Relaxed structures from a DFT study of CH2CHCHCHCHCHCC adsorbed on Cu(111)

They can include metastable forms and reference structures, such as a clean host or a free molecule. Learned potentials proposed many of the starting structures, and made any amorphous part.

A slab (C8Cu64H7), relaxed in rev-vdW-DF2 with the first 32 atoms held:
79
Lattice="10.2041 0 0 -5.102 8.837 0 0 0 22.5" pbc="T T F"
Cu 1.276 0.736 6
Cu 3.826 0.736 6
Cu 6.378 0.736 6
Cu 8.929 0.736 6
Cu 0 2.946 6
Cu 2.551 2.946 6
Cu 5.102 2.946 6
Cu 7.653 2.946 6
Cu -1.276 5.155 6
Cu 1.275 5.155 6
Cu 3.826 5.155 6
Cu 6.378 5.155 6
Cu -2.551 7.364 6
Cu 0 7.364 6
Cu 2.551 7.364 6
Cu 5.102 7.364 6
Cu 0 0 8.083
Cu 2.551 0 8.083
Cu 5.102 0 8.083
Cu 7.653 0 8.083
Cu -1.276 2.209 8.083
Cu 1.275 2.209 8.083
Cu 3.826 2.209 8.083
Cu 6.378 2.209 8.083
Cu -2.551 4.418 8.083
Cu 0 4.418 8.083
Cu 2.551 4.418 8.083
Cu 5.102 4.418 8.083
Cu -3.827 6.628 8.083
Cu -1.276 6.628 8.083
Cu 1.276 6.628 8.083
Cu 3.826 6.628 8.083
Cu 2.523 1.498 10.122
Cu 5.077 1.497 10.146
Cu 1.248 3.724 10.147
Cu -2.575 5.909 10.139
Cu 5.061 5.905 10.129
Cu -3.852 8.122 10.126
Cu -1.307 8.121 10.126
Cu -0.042 1.478 10.157
Cu 7.637 1.478 10.184
Cu -1.319 3.695 10.155
Cu 3.822 3.69 10.179
Cu 6.344 3.685 10.156
Cu -0.004 5.895 10.154
Cu 2.492 5.915 10.191
Cu 1.263 8.124 10.178
Cu 3.791 8.13 10.189
Cu -0.084 7.392 12.134
Cu 3.744 0.745 12.18
Cu 6.277 0.719 12.204
Cu 1.267 0.757 12.194
Cu -0.031 2.955 12.15
Cu 2.493 2.95 12.166
Cu 7.646 3.023 12.22
Cu -1.325 5.197 12.189
Cu 3.785 5.191 12.183
Cu 6.339 5.208 12.178
Cu -2.588 7.388 12.209
Cu 5.127 7.381 12.16
Cu 8.971 0.754 12.329
Cu 4.996 2.999 12.335
Cu 2.538 7.39 12.269
Cu 1.179 5.149 12.381
C 6.208 2.297 13.637
C 7.289 1.792 14.086
C 1.846 5.215 14.53
C 0.454 5.347 14.467
C 2.805 6.281 14.486
C 2.523 7.663 14.465
H 1.486 8.004 14.55
C 8.476 1.195 14.563
H 3.854 5.987 14.621
H -0.021 6.323 14.587
C 3.552 8.643 14.634
H 2.259 4.215 14.696
H -0.17 4.492 14.729
H -0.933 1.848 14.932
H 4.55 8.286 14.911

A slab (C8Cu64H7), relaxed in rev-vdW-DF2 with the first 32 atoms held:
79
Lattice="10.2041 0 0 -5.102 8.837 0 0 0 22.5" pbc="T T F"
Cu 1.276 0.736 6
Cu 3.826 0.736 6
Cu 6.378 0.736 6
Cu 8.929 0.736 6
Cu 0 2.946 6
Cu 2.551 2.946 6
Cu 5.102 2.946 6
Cu 7.653 2.946 6
Cu -1.276 5.155 6
Cu 1.275 5.155 6
Cu 3.826 5.155 6
Cu 6.378 5.155 6
Cu -2.551 7.364 6
Cu 0 7.364 6
Cu 2.551 7.364 6
Cu 5.102 7.364 6
Cu 0 0 8.083
Cu 2.551 0 8.083
Cu 5.102 0 8.083
Cu 7.653 0 8.083
Cu -1.276 2.209 8.083
Cu 1.275 2.209 8.083
Cu 3.826 2.209 8.083
Cu 6.378 2.209 8.083
Cu -2.551 4.418 8.083
Cu 0 4.418 8.083
Cu 2.551 4.418 8.083
Cu 5.102 4.418 8.083
Cu -3.827 6.628 8.083
Cu -1.276 6.628 8.083
Cu 1.276 6.628 8.083
Cu 3.826 6.628 8.083
Cu 2.522 1.488 10.126
Cu -1.298 3.693 10.145
Cu -2.575 5.906 10.126
Cu -0.025 5.902 10.134
Cu 2.541 5.887 10.145
Cu -3.852 8.114 10.13
Cu -1.303 8.117 10.134
Cu 1.246 8.111 10.132
Cu -0.033 1.494 10.156
Cu 5.068 1.515 10.17
Cu 7.63 1.487 10.158
Cu 1.225 3.688 10.172
Cu 3.815 3.716 10.209
Cu 6.348 3.678 10.188
Cu 5.047 5.894 10.154
Cu 3.795 8.129 10.153
Cu 6.36 5.213 12.146
Cu 1.262 0.735 12.187
Cu 3.77 0.737 12.19
Cu 6.306 0.719 12.176
Cu 8.899 0.693 12.239
Cu 2.501 2.924 12.159
Cu 7.62 2.996 12.217
Cu -1.31 5.216 12.186
Cu 1.219 5.185 12.17
Cu -2.585 7.388 12.209
Cu -0.051 7.386 12.197
Cu 2.492 7.383 12.165
Cu 5.09 7.395 12.156
Cu 0.003 3 12.321
Cu 5.06 2.953 12.366
Cu 3.747 5.213 12.358
C -1.171 2.249 13.63
C 8.28 1.615 14.429
C 4.29 4.876 14.496
C 3.074 5.557 14.458
C 4.438 3.447 14.585
H 6.564 3.523 14.626
H 2.136 5.017 14.617
H 5.211 5.465 14.588
H 3.054 6.63 14.65
H 3.536 2.845 14.746
C 5.697 2.858 14.726
C 7.25 0.992 15.13
C 5.97 1.532 15.149
H 5.147 0.912 15.515
H 7.428 0.01 15.576

A slab (C8Cu64H7), relaxed in rev-vdW-DF2 with the first 32 atoms held:
79
Lattice="10.2041 0 0 -5.102 8.837 0 0 0 22.5" pbc="T T F"
Cu 1.276 0.736 6
Cu 3.826 0.736 6
Cu 6.378 0.736 6
Cu 8.929 0.736 6
Cu 0 2.946 6
Cu 2.551 2.946 6
Cu 5.102 2.946 6
Cu 7.653 2.946 6
Cu -1.276 5.155 6
Cu 1.275 5.155 6
Cu 3.826 5.155 6
Cu 6.378 5.155 6
Cu -2.551 7.364 6
Cu 0 7.364 6
Cu 2.551 7.364 6
Cu 5.102 7.364 6
Cu 0 0 8.083
Cu 2.551 0 8.083
Cu 5.102 0 8.083
Cu 7.653 0 8.083
Cu -1.276 2.209 8.083
Cu 1.275 2.209 8.083
Cu 3.826 2.209 8.083
Cu 6.378 2.209 8.083
Cu -2.551 4.418 8.083
Cu 0 4.418 8.083
Cu 2.551 4.418 8.083
Cu 5.102 4.418 8.083
Cu -3.827 6.628 8.083
Cu -1.276 6.628 8.083
Cu 1.276 6.628 8.083
Cu 3.826 6.628 8.083
Cu 1.221 3.704 10.126
Cu 3.807 3.708 10.11
Cu 6.367 3.703 10.14
Cu -0.036 5.91 10.123
Cu 2.518 5.913 10.132
Cu 3.802 8.108 10.122
Cu -0.01 1.5 10.191
Cu 2.513 1.476 10.182
Cu 5.069 1.482 10.183
Cu 7.609 1.492 10.165
Cu -1.289 3.675 10.185
Cu -2.594 5.893 10.164
Cu 5.107 5.89 10.168
Cu -3.86 8.141 10.164
Cu -1.307 8.135 10.153
Cu 1.244 8.142 10.165
Cu 2.507 3.038 12.092
Cu 4.992 3.031 12.13
Cu 8.873 0.707 12.154
Cu 7.67 2.963 12.221
Cu -1.28 5.195 12.194
Cu 1.228 5.205 12.182
Cu 3.751 5.229 12.182
Cu -2.601 7.356 12.163
Cu -0.052 7.365 12.18
Cu 2.508 7.381 12.207
Cu 5.052 7.366 12.184
Cu 1.215 0.719 12.332
Cu 6.332 0.712 12.318
Cu 3.76 0.752 12.261
Cu 0.009 2.966 12.356
Cu 6.359 5.196 12.378
C 6.293 3.724 13.627
C 6.116 2.526 14.049
C 3.357 1.294 14.416
H 3.371 2.391 14.399
C 0.553 2.663 14.383
C 2.088 0.63 14.514
C 5.893 1.213 14.497
C 0.823 1.26 14.517
C 4.59 0.629 14.576
H 1.365 3.358 14.619
H -0.032 0.607 14.722
H -2.996 8.394 14.734
H -0.414 2.995 14.778
H -0.541 8.407 14.854
H 6.717 0.68 14.98

A slab (C8Cu64H7), relaxed in rev-vdW-DF2 with the first 32 atoms held:
79
Lattice="10.2041 0 0 -5.102 8.837 0 0 0 22.5" pbc="T T F"
Cu 1.276 0.736 6
Cu 3.826 0.736 6
Cu 6.378 0.736 6
Cu 8.929 0.736 6
Cu 0 2.946 6
Cu 2.551 2.946 6
Cu 5.102 2.946 6
Cu 7.653 2.946 6
Cu -1.276 5.155 6
Cu 1.275 5.155 6
Cu 3.826 5.155 6
Cu 6.378 5.155 6
Cu -2.551 7.364 6
Cu 0 7.364 6
Cu 2.551 7.364 6
Cu 5.102 7.364 6
Cu 0 0 8.083
Cu 2.551 0 8.083
Cu 5.102 0 8.083
Cu 7.653 0 8.083
Cu -1.276 2.209 8.083
Cu 1.275 2.209 8.083
Cu 3.826 2.209 8.083
Cu 6.378 2.209 8.083
Cu -2.551 4.418 8.083
Cu 0 4.418 8.083
Cu 2.551 4.418 8.083
Cu 5.102 4.418 8.083
Cu -3.827 6.628 8.083
Cu -1.276 6.628 8.083
Cu 1.276 6.628 8.083
Cu 3.826 6.628 8.083
Cu 2.524 1.499 10.136
Cu 5.076 1.496 10.133
Cu 3.795 3.704 10.139
Cu -2.582 5.909 10.14
Cu 2.527 5.913 10.135
Cu -3.848 8.112 10.147
Cu 1.248 8.121 10.135
Cu -0.054 1.501 10.203
Cu 7.64 1.478 10.16
Cu -1.292 3.697 10.166
Cu 1.231 3.692 10.178
Cu 6.343 3.727 10.156
Cu -0.028 5.904 10.154
Cu 5.09 5.901 10.16
Cu -1.319 8.113 10.163
Cu 3.799 8.141 10.158
Cu 7.572 2.955 12.136
Cu 1.28 0.753 12.157
Cu 3.798 0.772 12.205
Cu 6.314 0.757 12.19
Cu 2.54 2.969 12.201
Cu 5.057 2.974 12.2
Cu -1.279 5.168 12.177
Cu 1.282 5.191 12.206
Cu 3.791 5.176 12.198
Cu -0.016 7.411 12.177
Cu 2.502 7.384 12.19
Cu 5.044 7.388 12.164
Cu -0.021 2.993 12.33
Cu 6.31 5.183 12.347
Cu -2.597 7.41 12.272
Cu 8.877 0.731 12.362
C -2.582 5.871 13.62
C 8.561 0.502 14.484
C -0.534 1.352 14.461
C -0.6 2.79 14.498
C -1.642 5.766 14.473
H 0.464 0.902 14.557
H -1.601 3.232 14.582
H 7.568 0.914 14.681
H 3.601 8.286 14.729
C 0.508 3.569 14.887
H 1.466 3.045 14.975
C -0.566 5.814 15.341
C 0.473 4.89 15.394
H 1.366 5.204 15.943
H -0.478 6.715 15.96

A slab (C8Cu64H7), relaxed in rev-vdW-DF2 with the first 32 atoms held:
79
Lattice="10.2041 0 0 -5.102 8.837 0 0 0 22.5" pbc="T T F"
Cu 1.276 0.736 6
Cu 3.826 0.736 6
Cu 6.378 0.736 6
Cu 8.929 0.736 6
Cu 0 2.946 6
Cu 2.551 2.946 6
Cu 5.102 2.946 6
Cu 7.653 2.946 6
Cu -1.276 5.155 6
Cu 1.275 5.155 6
Cu 3.826 5.155 6
Cu 6.378 5.155 6
Cu -2.551 7.364 6
Cu 0 7.364 6
Cu 2.551 7.364 6
Cu 5.102 7.364 6
Cu 0 0 8.083
Cu 2.551 0 8.083
Cu 5.102 0 8.083
Cu 7.653 0 8.083
Cu -1.276 2.209 8.083
Cu 1.275 2.209 8.083
Cu 3.826 2.209 8.083
Cu 6.378 2.209 8.083
Cu -2.551 4.418 8.083
Cu 0 4.418 8.083
Cu 2.551 4.418 8.083
Cu 5.102 4.418 8.083
Cu -3.827 6.628 8.083
Cu -1.276 6.628 8.083
Cu 1.276 6.628 8.083
Cu 3.826 6.628 8.083
Cu 5.077 1.493 10.147
Cu 7.625 1.499 10.143
Cu 1.243 3.7 10.125
Cu 3.815 3.689 10.145
Cu 6.357 3.693 10.15
Cu -2.576 5.916 10.143
Cu -0.033 5.906 10.119
Cu 2.512 5.907 10.121
Cu -0.004 1.49 10.157
Cu 2.535 1.477 10.167
Cu -1.334 3.688 10.181
Cu 5.074 5.931 10.17
Cu -3.883 8.124 10.22
Cu -1.319 8.127 10.164
Cu 1.248 8.133 10.151
Cu 3.814 8.105 10.169
Cu 3.825 0.738 12.217
Cu 6.395 0.701 12.199
Cu 8.923 0.77 12.151
Cu -0.037 2.993 12.194
Cu 2.49 3.015 12.164
Cu 5.025 3.063 12.221
Cu -1.303 5.185 12.197
Cu 1.217 5.183 12.202
Cu 3.741 5.185 12.158
Cu 6.351 5.198 12.152
Cu -2.6 7.366 12.222
Cu -0.042 7.351 12.166
Cu 2.498 7.36 12.189
Cu 1.262 0.81 12.277
Cu 7.66 3.004 12.377
Cu 4.999 7.368 12.398
C 6.394 2.271 13.62
C 5.297 1.711 13.988
C 4.185 0.937 14.388
C 2.854 1.436 14.442
C 1.684 0.634 14.541
H 2.722 2.526 14.464
C 4.299 7.656 14.478
C -3.408 8.054 14.503
C 5.631 7.224 14.55
H -2.45 7.531 14.601
H 4.045 8.711 14.609
H 5.811 6.153 14.696
H 3.504 6.952 14.725
H 0.749 1.152 14.773
H -0.704 8.776 14.785
